Relaxed structures: CsIrS2

In CsIrS2, every S atom was replaced by Se or Te. Each began in the structure of CsIrS2, and the atoms and the lattice relaxed within its symmetry.

CsIrS2 (P63/mmc), relaxed in SOGGA11 (VASP):
{"group": "P6_3/mmc", "cell": {"a": 3.797, "c": 14.419}, "sites": [["Cs", "2c", "1/3", "2/3", 0.25], ["Ir", "2a", 0, 0, 0], ["S", "4f", "1/3", "2/3", 0.5723]]}

CsIrS2 (P63/mmc), relaxed in rSCAN (GPAW):
{"group": "P6_3/mmc", "cell": {"a": 3.759, "c": 14.59}, "sites": [["Cs", "2c", "1/3", "2/3", 0.25], ["Ir", "2a", 0, 0, 0], ["S", "4f", "1/3", "2/3", 0.5742]]}

CsIrS2 (P63/mmc), relaxed in B3LYP (VASP):
{"group": "P6_3/mmc", "cell": {"a": 3.815, "c": 14.934}, "sites": [["Cs", "2c", "1/3", "2/3", 0.25], ["Ir", "2a", 0, 0, 0], ["S", "4f", "1/3", "2/3", 0.5743]]}

CsIrS2 (P63/mmc), relaxed in optB88-vdW (CP2K):
{"group": "P6_3/mmc", "cell": {"a": 3.804, "c": 14.579}, "sites": [["Cs", "2c", "1/3", "2/3", 0.25], ["Ir", "2a", 0, 0, 0], ["S", "4f", "1/3", "2/3", 0.5747]]}

CsIrSe2 (P63/mmc), relaxed in PBEsol (our DFT code):
{"group": "P6_3/mmc", "cell": {"a": 3.92, "c": 14.755}, "sites": [["Cs", "2c", "1/3", "2/3", 0.25], ["Ir", "2a", 0, 0, 0], ["Se", "4f", "1/3", "2/3", 0.5759]]}

CsIrSe2 (P63/mmc), relaxed in LDA (GPAW):
{"group": "P6_3/mmc", "cell": {"a": 3.888, "c": 14.575}, "sites": [["Cs", "2c", "1/3", "2/3", 0.25], ["Ir", "2a", 0, 0, 0], ["Se", "4f", "1/3", "2/3", 0.5765]]}

CsIrSe2 (P63/mmc), relaxed in SOGGA11 (VASP):
{"group": "P6_3/mmc", "cell": {"a": 3.956, "c": 15.301}, "sites": [["Cs", "2c", "1/3", "2/3", 0.25], ["Ir", "2a", 0, 0, 0], ["Se", "4f", "1/3", "2/3", 0.5731]]}

CsIrSe2 (P63/mmc), relaxed in rSCAN (GPAW):
{"group": "P6_3/mmc", "cell": {"a": 3.925, "c": 15.251}, "sites": [["Cs", "2c", "1/3", "2/3", 0.25], ["Ir", "2a", 0, 0, 0], ["Se", "4f", "1/3", "2/3", 0.576]]}

CsIrSe2 (P63/mmc), relaxed in HSE06 (our DFT code):
{"group": "P6_3/mmc", "cell": {"a": 3.909, "c": 15.236}, "sites": [["Cs", "2c", "1/3", "2/3", 0.25], ["Ir", "2a", 0, 0, 0], ["Se", "4f", "1/3", "2/3", 0.5756]]}

CsIrSe2 (P63/mmc), relaxed in B3LYP (VASP):
{"group": "P6_3/mmc", "cell": {"a": 3.985, "c": 15.628}, "sites": [["Cs", "2c", "1/3", "2/3", 0.25], ["Ir", "2a", 0, 0, 0], ["Se", "4f", "1/3", "2/3", 0.5759]]}

CsIrSe2 (P63/mmc), relaxed in optB88-vdW (CP2K):
{"group": "P6_3/mmc", "cell": {"a": 3.983, "c": 15.271}, "sites": [["Cs", "2c", "1/3", "2/3", 0.25], ["Ir", "2a", 0, 0, 0], ["Se", "4f", "1/3", "2/3", 0.5767]]}

CsIrTe2 (P63/mmc), relaxed in PBEsol (our DFT code):
{"group": "P6_3/mmc", "cell": {"a": 4.146, "c": 16.008}, "sites": [["Cs", "2c", "1/3", "2/3", 0.25], ["Ir", "2a", 0, 0, 0], ["Te", "4f", "1/3", "2/3", 0.5766]]}

CsIrTe2 (P63/mmc), relaxed in LDA (GPAW):
{"group": "P6_3/mmc", "cell": {"a": 4.103, "c": 15.781}, "sites": [["Cs", "2c", "1/3", "2/3", 0.25], ["Ir", "2a", 0, 0, 0], ["Te", "4f", "1/3", "2/3", 0.5771]]}

CsIrTe2 (P63/mmc), relaxed in SOGGA11 (VASP):
{"group": "P6_3/mmc", "cell": {"a": 4.165, "c": 16.833}, "sites": [["Cs", "2c", "1/3", "2/3", 0.25], ["Ir", "2a", 0, 0, 0], ["Te", "4f", "1/3", "2/3", 0.5731]]}

CsIrTe2 (P63/mmc), relaxed in rSCAN (GPAW):
{"group": "P6_3/mmc", "cell": {"a": 4.152, "c": 16.521}, "sites": [["Cs", "2c", "1/3", "2/3", 0.25], ["Ir", "2a", 0, 0, 0], ["Te", "4f", "1/3", "2/3", 0.576]]}

CsIrTe2 (P63/mmc), relaxed in HSE06 (our DFT code):
{"group": "P6_3/mmc", "cell": {"a": 4.14, "c": 16.493}, "sites": [["Cs", "2c", "1/3", "2/3", 0.25], ["Ir", "2a", 0, 0, 0], ["Te", "4f", "1/3", "2/3", 0.5758]]}

CsIrTe2 (P63/mmc), relaxed in B3LYP (VASP):
{"group": "P6_3/mmc", "cell": {"a": 4.221, "c": 16.92}, "sites": [["Cs", "2c", "1/3", "2/3", 0.25], ["Ir", "2a", 0, 0, 0], ["Te", "4f", "1/3", "2/3", 0.5759]]}

CsIrTe2 (P63/mmc), relaxed in optB88-vdW (CP2K):
{"group": "P6_3/mmc", "cell": {"a": 4.215, "c": 16.568}, "sites": [["Cs", "2c", "1/3", "2/3", 0.25], ["Ir", "2a", 0, 0, 0], ["Te", "4f", "1/3", "2/3", 0.5783]]}

CsIrSe2 (P63/mmc), held on the lattice of CsIrS2, relaxed in r2SCAN (our DFT code):
{"group": "P6_3/mmc", "cell": {"a": 3.761, "c": 14.6}, "sites": [["Cs", "2c", "1/3", "2/3", 0.25], ["Ir", "2a", 0, 0, 0], ["Se", "4f", "1/3", "2/3", 0.5814]]}

CsIrSe2 (P63/mmc), held on the lattice of CsIrS2, relaxed in PBEsol (our DFT code):
{"group": "P6_3/mmc", "cell": {"a": 3.749, "c": 14.142}, "sites": [["Cs", "2c", "1/3", "2/3", 0.25], ["Ir", "2a", 0, 0, 0], ["Se", "4f", "1/3", "2/3", 0.5821]]}

CsIrSe2 (P63/mmc), held on the lattice of CsIrS2, relaxed in LDA (GPAW):
{"group": "P6_3/mmc", "cell": {"a": 3.72, "c": 13.992}, "sites": [["Cs", "2c", "1/3", "2/3", 0.25], ["Ir", "2a", 0, 0, 0], ["Se", "4f", "1/3", "2/3", 0.5825]]}

CsIrSe2 (P63/mmc), held on the lattice of CsIrS2, relaxed in SOGGA11 (VASP):
{"group": "P6_3/mmc", "cell": {"a": 3.797, "c": 14.423}, "sites": [["Cs", "2c", "1/3", "2/3", 0.25], ["Ir", "2a", 0, 0, 0], ["Se", "4f", "1/3", "2/3", 0.5809]]}

CsIrSe2 (P63/mmc), held on the lattice of CsIrS2, relaxed in rSCAN (GPAW):
{"group": "P6_3/mmc", "cell": {"a": 3.759, "c": 14.59}, "sites": [["Cs", "2c", "1/3", "2/3", 0.25], ["Ir", "2a", 0, 0, 0], ["Se", "4f", "1/3", "2/3", 0.5814]]}

CsIrSe2 (P63/mmc), held on the lattice of CsIrS2, relaxed in HSE06 (our DFT code):
{"group": "P6_3/mmc", "cell": {"a": 3.745, "c": 14.564}, "sites": [["Cs", "2c", "1/3", "2/3", 0.25], ["Ir", "2a", 0, 0, 0], ["Se", "4f", "1/3", "2/3", 0.5813]]}

CsIrSe2 (P63/mmc), held on the lattice of CsIrS2, relaxed in B3LYP (VASP):
{"group": "P6_3/mmc", "cell": {"a": 3.815, "c": 14.934}, "sites": [["Cs", "2c", "1/3", "2/3", 0.25], ["Ir", "2a", 0, 0, 0], ["Se", "4f", "1/3", "2/3", 0.5812]]}

CsIrSe2 (P63/mmc), held on the lattice of CsIrS2, relaxed in optB88-vdW (CP2K):
{"group": "P6_3/mmc", "cell": {"a": 3.804, "c": 14.578}, "sites": [["Cs", "2c", "1/3", "2/3", 0.25], ["Ir", "2a", 0, 0, 0], ["Se", "4f", "1/3", "2/3", 0.5822]]}
